Relaxed surfaces of SiTiPt2 (P63/mmc)

Miller indices refer to the conventional cell with roughly a = 4.1 Å, c = 8.0 Å. A slab's termination, or an adsorbate's site, needn't be the most stable one. Unless it was free, the lattice is the bulk crystal's, which may come from another functional.

A (10-12) slab (32 Pt, 16 Si and 16 Ti atoms), relaxed in r2SCAN:
64
Lattice="4.1264 0 0 0 22.0199 0 0 0 25.6134" pbc="T T F"
Pt 0 0.587 7.42
Pt 2.063 2.607 7.65
Pt 2.063 7.475 8.346
Si 2.063 0.461 8.509
Si 0 6.144 8.607
Pt 2.063 18.592 8.568
Ti 0 20.286 8.576
Ti 0 8.977 8.668
Si 0 17.357 8.756
Si 2.063 12.422 8.948
Pt 2.063 4.834 9.102
Ti 0 3.06 9.16
Ti 0 14.377 9.232
Pt 2.063 15.947 9.237
Pt 2.063 10.053 9.557
Pt 0 11.825 10.056
Pt 2.063 20.73 10.188
Pt 0 0.547 10.272
Ti 2.063 7.276 10.816
Pt 0 5.346 10.958
Pt 0 16.499 11.109
Si 0 9.533 11.175
Ti 2.063 18.187 11.165
Si 2.063 4.041 11.398
Si 2.063 15.077 11.466
Si 0 20.56 11.652
Ti 2.063 11.866 11.831
Ti 2.063 0.907 11.936
Pt 0 2.723 11.887
Pt 0 13.822 11.879
Pt 2.063 9.329 12.584
Pt 0 7.442 12.694
Pt 2.063 20.359 12.919
Pt 0 18.472 13.03
Pt 2.063 3.058 13.727
Ti 0 4.875 13.677
Pt 2.063 13.979 13.734
Ti 0 15.935 13.782
Si 2.063 7.241 13.962
Si 0 12.724 14.147
Si 0 1.74 14.216
Ti 0 9.614 14.449
Si 2.063 18.268 14.439
Pt 2.063 11.302 14.505
Pt 2.063 0.435 14.655
Ti 0 20.525 14.798
Pt 2.063 5.234 15.341
Pt 0 7.07 15.425
Pt 2.063 15.976 15.558
Pt 0 17.748 16.057
Pt 0 11.854 16.377
Ti 2.063 13.424 16.382
Pt 0 0.948 16.511
Ti 2.063 2.721 16.453
Si 0 15.379 16.665
Si 2.063 10.444 16.857
Ti 2.063 18.824 16.945
Ti 2.063 7.515 17.038
Pt 0 9.208 17.045
Si 2.063 21.657 17.006
Si 0 5.32 17.104
Pt 0 20.326 17.267
Pt 0 3.174 17.964
Pt 2.063 5.194 18.193

A (10-12) slab with F added as an adsorbate (1 F, 64 Pt, 32 Si and 32 Ti atoms), relaxed in r2SCAN with the first 68 atoms held:
129
Lattice="8.2529 0 0 0 22.0199 0 0 0 25.6134" pbc="T T F"
Pt 0 0.587 6.17
Pt 4.126 0.587 6.17
Pt 2.063 2.607 6.4
Pt 6.19 2.607 6.4
Pt 2.063 7.475 7.096
Pt 6.19 7.475 7.096
Si 2.063 0.461 7.259
Si 6.19 0.461 7.259
Pt 2.063 18.592 7.318
Pt 6.19 18.592 7.318
Ti 0 20.286 7.326
Ti 4.126 20.286 7.326
Si 0 6.144 7.357
Si 4.126 6.144 7.357
Ti 0 8.977 7.418
Ti 4.126 8.977 7.418
Si 0 17.357 7.506
Si 4.126 17.357 7.506
Si 2.063 12.422 7.698
Si 6.19 12.422 7.698
Ti 0 3.06 7.91
Ti 4.126 3.06 7.91
Pt 2.063 4.834 7.852
Pt 6.19 4.834 7.852
Ti 0 14.377 7.982
Ti 4.126 14.377 7.982
Pt 2.063 15.947 7.987
Pt 6.19 15.947 7.987
Pt 2.063 10.053 8.307
Pt 6.19 10.053 8.307
Pt 0 11.825 8.806
Pt 4.126 11.825 8.806
Pt 2.063 20.73 8.938
Pt 6.19 20.73 8.938
Pt 0 0.547 9.022
Pt 4.126 0.547 9.022
Ti 2.063 7.276 9.566
Ti 6.19 7.276 9.566
Pt 0 5.346 9.708
Pt 4.126 5.346 9.708
Si 0 9.533 9.925
Si 4.126 9.533 9.925
Pt 0 16.499 9.859
Pt 4.126 16.499 9.859
Ti 2.063 18.187 9.915
Ti 6.19 18.187 9.915
Si 2.063 4.041 10.148
Si 6.19 4.041 10.148
Si 2.063 15.077 10.216
Si 6.19 15.077 10.216
Si 0 20.56 10.402
Si 4.126 20.56 10.402
Pt 0 2.723 10.637
Pt 4.126 2.723 10.637
Ti 2.063 11.866 10.581
Ti 6.19 11.866 10.581
Pt 0 13.822 10.629
Pt 4.126 13.822 10.629
Ti 2.063 0.907 10.686
Ti 6.19 0.907 10.686
Pt 2.063 9.329 11.334
Pt 6.19 9.329 11.334
Pt 0 7.442 11.444
Pt 4.126 7.442 11.444
Pt 2.063 20.359 11.669
Pt 6.19 20.359 11.669
Pt 0 18.472 11.78
Pt 4.126 18.472 11.78
Ti 0 4.875 12.425
Ti 4.126 4.875 12.425
Pt 2.063 3.043 12.483
Pt 6.19 3.058 12.477
Pt 2.063 13.949 12.463
Pt 6.19 14.045 12.527
Ti 0.006 15.897 12.517
Ti 4.121 15.897 12.517
Si 2.063 7.236 12.713
Si 6.19 7.235 12.711
Si 4.135 12.726 12.904
Si 8.245 12.726 12.904
Si 0.01 1.753 12.978
Si 4.117 1.753 12.978
Si 2.063 18.124 13.092
Si 6.19 18.293 13.141
Ti 4.129 9.614 13.196
Ti 8.25 9.614 13.196
Pt 6.19 11.329 13.245
Pt 2.063 11.296 13.268
Pt 2.063 0.412 13.426
Pt 6.19 0.446 13.392
Ti 4.193 20.6 13.517
Ti 8.186 20.6 13.517
Pt 2.063 5.228 14.089
Pt 6.19 5.233 14.091
Pt 0.002 7.068 14.179
Pt 4.125 7.068 14.179
Pt 2.063 15.895 14.309
Pt 6.19 16.132 14.375
Pt 0.155 17.837 14.629
Pt 3.972 17.837 14.629
Pt 4.131 11.873 15.137
Pt 8.249 11.873 15.137
Ti 2.063 13.402 15.136
Ti 2.063 2.699 15.22
Ti 6.19 2.698 15.209
Ti 6.19 13.474 15.16
Pt 0 0.915 15.263
Pt 4.127 0.915 15.263
Si 4.147 15.452 15.432
Si 8.232 15.452 15.432
Si 2.063 10.444 15.612
Si 6.19 10.454 15.597
Ti 6.19 18.727 15.62
Si 2.063 21.568 15.745
Si 6.19 21.564 15.705
Si 0 5.302 15.847
Si 4.126 5.302 15.847
Ti 2.063 7.505 15.789
Ti 6.19 7.507 15.786
Pt 4.13 9.216 15.786
Pt 8.249 9.216 15.786
Pt 0.03 20.251 15.951
Pt 4.096 20.251 15.951
Ti 2.063 18.595 16.197
Pt 4.129 3.152 16.708
Pt 8.25 3.152 16.708
Pt 2.063 5.179 16.939
Pt 6.19 5.18 16.938
F 2.063 17.956 17.839

A (10-12) slab with F added as an adsorbate (1 F, 64 Pt, 32 Si and 32 Ti atoms), relaxed in r2SCAN with the first 68 atoms held:
129
Lattice="8.2529 0 0 0 22.0199 0 0 0 25.6134" pbc="T T F"
Pt 0 0.587 6.17
Pt 4.126 0.587 6.17
Pt 2.063 2.607 6.4
Pt 6.19 2.607 6.4
Pt 2.063 7.475 7.096
Pt 6.19 7.475 7.096
Si 2.063 0.461 7.259
Si 6.19 0.461 7.259
Pt 2.063 18.592 7.318
Pt 6.19 18.592 7.318
Ti 0 20.286 7.326
Ti 4.126 20.286 7.326
Si 0 6.144 7.357
Si 4.126 6.144 7.357
Ti 0 8.977 7.418
Ti 4.126 8.977 7.418
Si 0 17.357 7.506
Si 4.126 17.357 7.506
Si 2.063 12.422 7.698
Si 6.19 12.422 7.698
Ti 0 3.06 7.91
Ti 4.126 3.06 7.91
Pt 2.063 4.834 7.852
Pt 6.19 4.834 7.852
Ti 0 14.377 7.982
Ti 4.126 14.377 7.982
Pt 2.063 15.947 7.987
Pt 6.19 15.947 7.987
Pt 2.063 10.053 8.307
Pt 6.19 10.053 8.307
Pt 0 11.825 8.806
Pt 4.126 11.825 8.806
Pt 2.063 20.73 8.938
Pt 6.19 20.73 8.938
Pt 0 0.547 9.022
Pt 4.126 0.547 9.022
Ti 2.063 7.276 9.566
Ti 6.19 7.276 9.566
Pt 0 5.346 9.708
Pt 4.126 5.346 9.708
Si 0 9.533 9.925
Si 4.126 9.533 9.925
Pt 0 16.499 9.859
Pt 4.126 16.499 9.859
Ti 2.063 18.187 9.915
Ti 6.19 18.187 9.915
Si 2.063 4.041 10.148
Si 6.19 4.041 10.148
Si 2.063 15.077 10.216
Si 6.19 15.077 10.216
Si 0 20.56 10.402
Si 4.126 20.56 10.402
Pt 0 2.723 10.637
Pt 4.126 2.723 10.637
Ti 2.063 11.866 10.581
Ti 6.19 11.866 10.581
Pt 0 13.822 10.629
Pt 4.126 13.822 10.629
Ti 2.063 0.907 10.686
Ti 6.19 0.907 10.686
Pt 2.063 9.329 11.334
Pt 6.19 9.329 11.334
Pt 0 7.442 11.444
Pt 4.126 7.442 11.444
Pt 2.063 20.359 11.669
Pt 6.19 20.359 11.669
Pt 0 18.472 11.78
Pt 4.126 18.472 11.78
Ti 0 4.9 12.423
Ti 4.127 4.864 12.422
Pt 2.072 3.052 12.476
Pt 6.181 3.052 12.476
Pt 2.07 14.016 12.479
Pt 6.183 14.017 12.479
Ti 0 15.949 12.566
Ti 4.126 15.971 12.622
Si 2.072 7.251 12.725
Si 6.181 7.251 12.725
Si 4.126 12.7 12.843
Si 0 12.726 12.88
Si 0 1.747 12.974
Si 4.126 1.734 12.975
Ti 4.126 9.556 13.189
Ti 0 9.677 13.175
Si 2.182 18.212 13.218
Si 6.071 18.212 13.218
Pt 2.029 11.334 13.256
Pt 6.224 11.334 13.256
Pt 2.065 0.43 13.416
Pt 6.188 0.43 13.416
Ti 0 20.585 13.498
Ti 4.126 20.404 13.629
Pt 1.96 5.232 14.075
Pt 6.293 5.231 14.075
Pt 4.127 6.915 14.197
Pt 0 7.224 14.179
Pt 1.943 15.99 14.393
Pt 6.309 15.991 14.393
Pt 0 17.978 14.508
Pt 4.126 11.641 15.064
Ti 2.317 13.456 15.068
Ti 5.935 13.457 15.067
Ti 2.055 2.73 15.192
Ti 6.198 2.73 15.192
Pt -0.001 12.294 15.247
Pt 4.126 17.647 15.242
Pt 0 0.977 15.264
Pt 4.126 0.964 15.278
Si -0.001 14.931 15.525
Si 4.126 15.359 15.5
Si 0 5.196 15.614
Si 2.096 10.455 15.618
Si 6.158 10.457 15.618
Ti 2.019 18.806 15.742
Ti 6.233 18.806 15.742
Ti 2.016 7.54 15.788
Ti 6.237 7.54 15.789
Pt 4.127 9.065 15.801
Pt 0 9.445 15.776
Si 2.083 21.665 15.773
Si 6.17 21.665 15.773
Pt 0 20.382 15.986
Pt 4.126 20.311 16.098
Si 4.127 5.704 16.318
Pt 4.127 3.355 16.56
Pt 0.001 3.173 16.746
Pt 1.933 5.256 16.968
Pt 6.321 5.256 16.969
F 8.251 15.298 17.104

A (10-12) slab (64 Pt, 32 Si and 32 Ti atoms), relaxed in r2SCAN with the first 68 atoms held:
128
Lattice="8.2529 0 0 0 22.0199 0 0 0 25.6134" pbc="T T F"
Pt 0 0.587 6.17
Pt 4.126 0.587 6.17
Pt 2.063 2.607 6.4
Pt 6.19 2.607 6.4
Pt 2.063 7.475 7.096
Pt 6.19 7.475 7.096
Si 2.063 0.461 7.259
Si 6.19 0.461 7.259
Pt 2.063 18.592 7.318
Pt 6.19 18.592 7.318
Ti 0 20.286 7.326
Ti 4.126 20.286 7.326
Si 0 6.144 7.357
Si 4.126 6.144 7.357
Ti 0 8.977 7.418
Ti 4.126 8.977 7.418
Si 0 17.357 7.506
Si 4.126 17.357 7.506
Si 2.063 12.422 7.698
Si 6.19 12.422 7.698
Ti 0 3.06 7.91
Ti 4.126 3.06 7.91
Pt 2.063 4.834 7.852
Pt 6.19 4.834 7.852
Ti 0 14.377 7.982
Ti 4.126 14.377 7.982
Pt 2.063 15.947 7.987
Pt 6.19 15.947 7.987
Pt 2.063 10.053 8.307
Pt 6.19 10.053 8.307
Pt 0 11.825 8.806
Pt 4.126 11.825 8.806
Pt 2.063 20.73 8.938
Pt 6.19 20.73 8.938
Pt 0 0.547 9.022
Pt 4.126 0.547 9.022
Ti 2.063 7.276 9.566
Ti 6.19 7.276 9.566
Pt 0 5.346 9.708
Pt 4.126 5.346 9.708
Si 0 9.533 9.925
Si 4.126 9.533 9.925
Pt 0 16.499 9.859
Pt 4.126 16.499 9.859
Ti 2.063 18.187 9.915
Ti 6.19 18.187 9.915
Si 2.063 4.041 10.148
Si 6.19 4.041 10.148
Si 2.063 15.077 10.216
Si 6.19 15.077 10.216
Si 0 20.56 10.402
Si 4.126 20.56 10.402
Pt 0 2.723 10.637
Pt 4.126 2.723 10.637
Ti 2.063 11.866 10.581
Ti 6.19 11.866 10.581
Pt 0 13.822 10.629
Pt 4.126 13.822 10.629
Ti 2.063 0.907 10.686
Ti 6.19 0.907 10.686
Pt 2.063 9.329 11.334
Pt 6.19 9.329 11.334
Pt 0 7.442 11.444
Pt 4.126 7.442 11.444
Pt 2.063 20.359 11.669
Pt 6.19 20.359 11.669
Pt 0 18.472 11.78
Pt 4.126 18.472 11.78
Ti 0 4.876 12.427
Ti 4.127 4.876 12.427
Pt 2.063 3.046 12.482
Pt 6.19 3.058 12.477
Pt 2.063 13.964 12.473
Pt 6.19 14.046 12.522
Ti 0.013 15.889 12.519
Ti 4.113 15.889 12.519
Si 2.063 7.236 12.713
Si 6.19 7.235 12.712
Si 4.135 12.728 12.902
Si 8.244 12.728 12.902
Si 0.01 1.747 12.974
Si 4.117 1.747 12.974
Si 2.063 18.137 13.08
Si 6.19 18.309 13.145
Ti 4.129 9.615 13.195
Ti 8.25 9.615 13.195
Pt 6.19 11.33 13.244
Pt 2.063 11.301 13.264
Pt 2.063 0.412 13.423
Pt 6.19 0.444 13.393
Ti 4.196 20.588 13.529
Ti 8.183 20.588 13.529
Pt 2.063 5.228 14.09
Pt 6.19 5.234 14.088
Pt 0.002 7.069 14.179
Pt 4.124 7.069 14.179
Pt 2.063 15.902 14.354
Pt 6.19 16.137 14.371
Pt 0.134 17.837 14.608
Pt 3.992 17.837 14.608
Pt 4.13 11.874 15.136
Pt 8.249 11.874 15.136
Ti 2.063 13.395 15.14
Ti 2.063 2.692 15.214
Ti 6.19 2.69 15.205
Ti 6.19 13.476 15.159
Pt 0 0.901 15.261
Pt 4.126 0.901 15.261
Si 4.16 15.432 15.436
Si 8.219 15.432 15.436
Si 2.063 10.441 15.607
Si 6.19 10.454 15.595
Ti 6.19 18.75 15.634
Si 2.063 21.555 15.747
Si 6.19 21.573 15.732
Si 0.004 5.301 15.847
Si 4.123 5.301 15.847
Ti 2.063 7.505 15.79
Ti 6.19 7.505 15.785
Pt 4.131 9.218 15.786
Pt 8.248 9.218 15.786
Ti 2.063 18.653 15.985
Pt 0.018 20.248 15.987
Pt 4.109 20.248 15.987
Pt 0 3.147 16.699
Pt 4.127 3.147 16.699
Pt 2.063 5.183 16.944
Pt 6.19 5.171 16.929

A (10-13) slab (32 Pt, 16 Si and 16 Ti atoms), relaxed in r2SCAN:
64
Lattice="4.1264 0 0 0 27.2082 0 0 0 23.4997" pbc="T T F"
Si 0 2.707 7.816
Ti 2.063 4.764 8.287
Si 2.063 7.88 8.311
Pt 0 9.111 8.332
Si 0 12.778 8.257
Pt 2.063 13.901 8.296
Pt 0 0.122 8.417
Ti 0 18.351 8.443
Pt 0 6.321 8.504
Si 0 21.49 8.504
Ti 2.063 10.983 8.558
Pt 2.063 19.961 8.621
Pt 2.063 22.749 8.63
Pt 2.063 2.013 8.712
Pt 0 15.695 8.728
Ti 0 24.519 8.936
Si 2.063 26.728 9.317
Pt 0 11.075 10.237
Ti 2.063 15.609 10.329
Pt 2.063 6.531 10.422
Ti 0 1.87 10.565
Si 0 5.105 10.559
Si 2.063 18.733 10.627
Pt 0 20.147 10.592
Pt 2.063 24.612 10.597
Ti 0 8.293 10.73
Pt 2.063 3.757 10.807
Pt 2.063 12.864 10.81
Pt 0 17.375 10.823
Ti 2.063 21.884 11.08
Pt 0 26.388 11.051
Si 2.063 10.597 11.557
Si 0 24.106 11.942
Pt 2.063 8.315 12.449
Ti 0 12.819 12.42
Pt 0 3.738 12.692
Pt 2.063 17.328 12.677
Pt 0 21.839 12.69
Ti 2.063 26.41 12.77
Si 2.063 2.39 12.94
Ti 2.063 5.624 12.935
Pt 0 10.091 12.902
Pt 2.063 14.556 12.908
Si 0 15.97 12.872
Pt 0 0.964 13.077
Ti 0 19.094 13.171
Pt 2.063 23.628 13.263
Si 0 7.975 14.183
Ti 2.063 10.184 14.564
Pt 0 5.481 14.788
Pt 2.063 19.008 14.771
Pt 0 11.954 14.87
Pt 0 14.742 14.879
Ti 0 23.721 14.942
Pt 2.063 1.174 14.996
Si 2.063 13.213 14.996
Pt 2.063 7.373 15.083
Ti 2.063 16.352 15.056
Ti 0 2.731 15.213
Pt 0 20.802 15.204
Si 2.063 21.925 15.243
Pt 2.063 25.592 15.168
Si 0 26.823 15.188
Si 2.063 4.787 15.684

A (10-13) slab with F added as an adsorbate (1 F, 64 Pt, 32 Si and 32 Ti atoms), relaxed in r2SCAN with the first 66 atoms held:
129
Lattice="8.2529 0 0 0 27.2082 0 0 0 23.4997" pbc="T T F"
Si 0 2.707 6.566
Si 4.126 2.707 6.566
Ti 2.063 4.764 7.037
Ti 6.19 4.764 7.037
Si 0 12.778 7.007
Si 4.126 12.778 7.007
Pt 2.063 13.901 7.046
Pt 6.19 13.901 7.046
Si 2.063 7.88 7.061
Si 6.19 7.88 7.061
Pt 0 9.111 7.082
Pt 4.126 9.111 7.082
Pt 0 0.122 7.167
Pt 4.126 0.122 7.167
Ti 0 18.351 7.193
Ti 4.126 18.351 7.193
Pt 0 6.321 7.254
Pt 4.126 6.321 7.254
Ti 2.063 10.983 7.308
Ti 6.19 10.983 7.308
Si 0 21.49 7.254
Si 4.126 21.49 7.254
Pt 2.063 19.961 7.371
Pt 6.19 19.961 7.371
Pt 2.063 22.749 7.38
Pt 6.19 22.749 7.38
Pt 2.063 2.013 7.462
Pt 6.19 2.013 7.462
Pt 0 15.695 7.478
Pt 4.126 15.695 7.478
Ti 0 24.519 7.686
Ti 4.126 24.519 7.686
Si 2.063 26.728 8.067
Si 6.19 26.728 8.067
Pt 0 11.075 8.987
Pt 4.126 11.075 8.987
Ti 2.063 15.609 9.079
Ti 6.19 15.609 9.079
Pt 2.063 6.531 9.172
Pt 6.19 6.531 9.172
Ti 0 1.87 9.315
Ti 4.126 1.87 9.315
Si 0 5.105 9.309
Si 4.126 5.105 9.309
Pt 0 20.147 9.342
Pt 4.126 20.147 9.342
Pt 2.063 24.612 9.347
Pt 6.19 24.612 9.347
Si 2.063 18.733 9.377
Si 6.19 18.733 9.377
Ti 0 8.293 9.48
Ti 4.126 8.293 9.48
Pt 2.063 3.757 9.557
Pt 6.19 3.757 9.557
Pt 2.063 12.864 9.56
Pt 6.19 12.864 9.56
Pt 0 17.375 9.573
Pt 4.126 17.375 9.573
Ti 2.063 21.884 9.83
Ti 6.19 21.884 9.83
Pt 0 26.388 9.801
Pt 4.126 26.388 9.801
Si 2.063 10.597 10.307
Si 6.19 10.597 10.307
Si 0 24.106 10.692
Si 4.126 24.106 10.692
Pt 2.063 8.321 11.182
Pt 6.19 8.28 11.234
Ti 4.13 12.81 11.168
Ti 8.25 12.81 11.168
Pt 0.028 3.749 11.382
Pt 4.098 3.749 11.382
Pt 6.19 17.308 11.442
Pt 0.011 21.824 11.441
Pt 4.115 21.824 11.441
Pt 2.063 17.402 11.548
Ti 2.063 26.466 11.511
Si 2.063 2.307 11.587
Pt 4.137 10.07 11.645
Pt 8.242 10.07 11.645
Pt 2.063 14.574 11.605
Ti 6.19 26.297 11.567
Ti 6.19 5.524 11.744
Ti 2.063 5.652 11.693
Pt 6.19 14.548 11.654
Si 0.033 16.012 11.657
Si 4.093 16.012 11.657
Si 6.19 2.415 11.782
Pt 4.135 0.962 11.895
Pt 8.245 0.962 11.895
Ti 4.228 19.16 11.923
Ti 8.151 19.16 11.923
Pt 6.19 23.592 11.949
Pt 2.063 23.67 11.952
Si 4.16 7.889 12.888
Si 8.219 7.889 12.888
Pt 2.063 19.541 13.232
Ti 2.063 10.12 13.319
Ti 6.19 10.137 13.322
Pt 0.145 5.425 13.547
Pt 3.982 5.425 13.547
Pt 4.127 11.919 13.612
Pt 8.252 11.919 13.612
Pt 0.004 14.688 13.598
Pt 4.123 14.688 13.598
Pt 6.19 19.024 13.577
Si 2.063 13.178 13.683
Si 6.19 13.174 13.728
Ti 0.234 23.781 13.714
Ti 3.893 23.781 13.714
Pt 6.19 0.75 13.804
Pt 2.063 7.486 13.822
Ti 6.19 16.263 13.8
Pt 2.063 1.715 13.858
Ti 4.577 2.814 13.947
Ti 7.803 2.814 13.947
Pt 6.19 7.259 13.859
Pt 2.063 25.849 13.924
Ti 2.063 16.255 13.966
Pt 4.381 21.077 13.999
Pt 7.998 21.077 13.999
Si 2.063 21.786 13.974
Si 4.226 26.674 13.986
Si 8.154 26.674 13.986
Pt 6.19 25.194 14.075
Si 2.063 4.114 14.163
Si 6.19 22.59 14.275
Si 6.19 4.798 14.408
F 2.063 17.028 15.557

A (10-13) slab with F added as an adsorbate (1 F, 64 Pt, 32 Si and 32 Ti atoms), relaxed in r2SCAN with the first 66 atoms held:
129
Lattice="8.2529 0 0 0 27.2082 0 0 0 23.4997" pbc="T T F"
Si 0 2.707 6.566
Si 4.126 2.707 6.566
Ti 2.063 4.764 7.037
Ti 6.19 4.764 7.037
Si 0 12.778 7.007
Si 4.126 12.778 7.007
Pt 2.063 13.901 7.046
Pt 6.19 13.901 7.046
Si 2.063 7.88 7.061
Si 6.19 7.88 7.061
Pt 0 9.111 7.082
Pt 4.126 9.111 7.082
Pt 0 0.122 7.167
Pt 4.126 0.122 7.167
Ti 0 18.351 7.193
Ti 4.126 18.351 7.193
Pt 0 6.321 7.254
Pt 4.126 6.321 7.254
Ti 2.063 10.983 7.308
Ti 6.19 10.983 7.308
Si 0 21.49 7.254
Si 4.126 21.49 7.254
Pt 2.063 19.961 7.371
Pt 6.19 19.961 7.371
Pt 2.063 22.749 7.38
Pt 6.19 22.749 7.38
Pt 2.063 2.013 7.462
Pt 6.19 2.013 7.462
Pt 0 15.695 7.478
Pt 4.126 15.695 7.478
Ti 0 24.519 7.686
Ti 4.126 24.519 7.686
Si 2.063 26.728 8.067
Si 6.19 26.728 8.067
Pt 0 11.075 8.987
Pt 4.126 11.075 8.987
Ti 2.063 15.609 9.079
Ti 6.19 15.609 9.079
Pt 2.063 6.531 9.172
Pt 6.19 6.531 9.172
Ti 0 1.87 9.315
Ti 4.126 1.87 9.315
Si 0 5.105 9.309
Si 4.126 5.105 9.309
Pt 0 20.147 9.342
Pt 4.126 20.147 9.342
Pt 2.063 24.612 9.347
Pt 6.19 24.612 9.347
Si 2.063 18.733 9.377
Si 6.19 18.733 9.377
Ti 0 8.293 9.48
Ti 4.126 8.293 9.48
Pt 2.063 3.757 9.557
Pt 6.19 3.757 9.557
Pt 2.063 12.864 9.56
Pt 6.19 12.864 9.56
Pt 0 17.375 9.573
Pt 4.126 17.375 9.573
Ti 2.063 21.884 9.83
Ti 6.19 21.884 9.83
Pt 0 26.388 9.801
Pt 4.126 26.388 9.801
Si 2.063 10.597 10.307
Si 6.19 10.597 10.307
Si 0 24.106 10.692
Si 4.126 24.106 10.692
Pt 2.064 8.294 11.218
Pt 6.19 8.318 11.189
Ti 0.001 12.82 11.164
Ti 4.125 12.821 11.164
Pt 4.133 3.773 11.445
Pt 8.246 3.773 11.445
Pt 2.063 17.328 11.427
Pt 6.19 17.328 11.428
Pt 4.128 21.842 11.439
Pt 8.251 21.842 11.439
Ti 2.063 26.404 11.505
Ti 6.19 26.409 11.51
Pt 0.007 10.091 11.65
Pt 4.12 10.092 11.65
Si 0 15.969 11.62
Si 4.127 15.969 11.62
Si 2.063 2.406 11.685
Si 6.189 2.393 11.676
Ti 2.063 5.609 11.743
Ti 6.19 5.593 11.67
Pt 2.063 14.558 11.657
Pt 6.19 14.557 11.658
Pt 0.003 0.975 11.822
Pt 4.123 0.975 11.822
Ti 4.129 19.095 11.919
Ti 8.251 19.095 11.919
Pt 2.063 23.63 12.017
Pt 6.19 23.634 12.017
Si 0.013 7.978 12.925
Si 4.111 7.978 12.925
Ti 2.063 10.203 13.324
Ti 6.19 10.193 13.298
Pt 2.063 19.013 13.517
Pt 6.19 19.009 13.523
Pt 0.001 11.957 13.616
Pt 4.126 11.957 13.616
Pt 0 14.743 13.629
Pt 4.126 14.743 13.629
Pt 0.037 5.401 13.669
Pt 4.087 5.402 13.668
Si 2.063 13.219 13.747
Si 6.19 13.216 13.747
Ti 0.001 23.726 13.693
Ti 4.125 23.726 13.693
Pt 2.063 1.22 13.754
Pt 6.189 1.211 13.751
Pt 6.188 7.322 13.769
Ti 2.063 16.357 13.807
Ti 6.19 16.354 13.808
Ti 4.131 2.724 13.89
Ti 8.247 2.724 13.89
Pt 2.062 7.396 13.871
Pt 2.063 25.613 13.908
Pt 6.19 25.615 13.911
Si 0.004 26.823 13.935
Si 4.122 26.823 13.935
Pt 4.13 20.804 13.953
Pt 8.249 20.804 13.953
Si 2.063 21.923 13.993
Si 6.19 21.934 13.993
Si 6.188 4.879 14.522
Si 2.062 5.13 14.789
F 2.063 4.804 16.357

A (10-13) slab (64 Pt, 32 Si and 32 Ti atoms), relaxed in r2SCAN with the first 66 atoms held:
128
Lattice="8.2529 0 0 0 27.2082 0 0 0 23.4997" pbc="T T F"
Si 0 2.707 6.566
Si 4.126 2.707 6.566
Ti 2.063 4.764 7.037
Ti 6.19 4.764 7.037
Si 0 12.778 7.007
Si 4.126 12.778 7.007
Pt 2.063 13.901 7.046
Pt 6.19 13.901 7.046
Si 2.063 7.88 7.061
Si 6.19 7.88 7.061
Pt 0 9.111 7.082
Pt 4.126 9.111 7.082
Pt 0 0.122 7.167
Pt 4.126 0.122 7.167
Ti 0 18.351 7.193
Ti 4.126 18.351 7.193
Pt 0 6.321 7.254
Pt 4.126 6.321 7.254
Ti 2.063 10.983 7.308
Ti 6.19 10.983 7.308
Si 0 21.49 7.254
Si 4.126 21.49 7.254
Pt 2.063 19.961 7.371
Pt 6.19 19.961 7.371
Pt 2.063 22.749 7.38
Pt 6.19 22.749 7.38
Pt 2.063 2.013 7.462
Pt 6.19 2.013 7.462
Pt 0 15.695 7.478
Pt 4.126 15.695 7.478
Ti 0 24.519 7.686
Ti 4.126 24.519 7.686
Si 2.063 26.728 8.067
Si 6.19 26.728 8.067
Pt 0 11.075 8.987
Pt 4.126 11.075 8.987
Ti 2.063 15.609 9.079
Ti 6.19 15.609 9.079
Pt 2.063 6.531 9.172
Pt 6.19 6.531 9.172
Ti 0 1.87 9.315
Ti 4.126 1.87 9.315
Si 0 5.105 9.309
Si 4.126 5.105 9.309
Pt 0 20.147 9.342
Pt 4.126 20.147 9.342
Pt 2.063 24.612 9.347
Pt 6.19 24.612 9.347
Si 2.063 18.733 9.377
Si 6.19 18.733 9.377
Ti 0 8.293 9.48
Ti 4.126 8.293 9.48
Pt 2.063 3.757 9.557
Pt 6.19 3.757 9.557
Pt 2.063 12.864 9.56
Pt 6.19 12.864 9.56
Pt 0 17.375 9.573
Pt 4.126 17.375 9.573
Ti 2.063 21.884 9.83
Ti 6.19 21.884 9.83
Pt 0 26.388 9.801
Pt 4.126 26.388 9.801
Si 2.063 10.597 10.307
Si 6.19 10.597 10.307
Si 0 24.106 10.692
Si 4.126 24.106 10.692
Pt 2.063 8.328 11.18
Pt 6.19 8.285 11.233
Ti 0.002 12.811 11.163
Ti 4.125 12.811 11.163
Pt 0.032 3.744 11.38
Pt 4.095 3.744 11.38
Pt 6.19 17.323 11.435
Pt 2.063 17.381 11.47
Pt 0.031 21.816 11.454
Pt 4.096 21.816 11.454
Ti 2.063 26.456 11.526
Si 2.063 2.294 11.582
Pt 2.063 14.581 11.648
Si 0.008 15.987 11.624
Si 4.118 15.987 11.624
Ti 6.19 26.296 11.576
Ti 6.19 5.524 11.738
Ti 2.063 5.644 11.69
Pt 4.138 10.08 11.658
Pt 8.242 10.08 11.658
Pt 6.19 14.551 11.661
Si 6.19 2.405 11.783
Pt 4.142 0.95 11.906
Pt 8.237 0.95 11.906
Ti 4.191 19.135 11.943
Ti 8.188 19.135 11.943
Pt 6.19 23.563 11.928
Pt 2.063 23.676 11.959
Si 4.16 7.893 12.895
Si 8.219 7.893 12.895
Ti 2.063 10.131 13.317
Ti 6.19 10.15 13.316
Pt 2.063 19.273 13.417
Pt 0.139 5.415 13.546
Pt 3.987 5.415 13.546
Pt 0.002 11.955 13.613
Pt 4.125 11.955 13.613
Pt 0.008 14.747 13.625
Pt 4.118 14.747 13.625
Pt 6.19 18.977 13.583
Si 2.063 13.214 13.733
Si 6.19 13.196 13.733
Ti 0.242 23.712 13.716
Ti 3.885 23.712 13.716
Pt 6.19 0.697 13.832
Pt 2.063 1.711 13.85
Pt 2.063 7.475 13.812
Ti 6.19 16.303 13.809
Ti 2.063 16.366 13.793
Ti 4.602 2.799 13.939
Ti 7.778 2.799 13.939
Pt 6.19 7.253 13.855
Pt 2.063 25.807 13.932
Pt 4.342 20.965 14
Pt 8.038 20.965 14
Si 4.229 26.62 13.983
Si 8.15 26.62 13.983
Si 2.063 21.65 14.083
Pt 6.19 25.128 14.066
Si 2.063 4.101 14.151
Si 6.19 22.471 14.185
Si 6.19 4.802 14.416
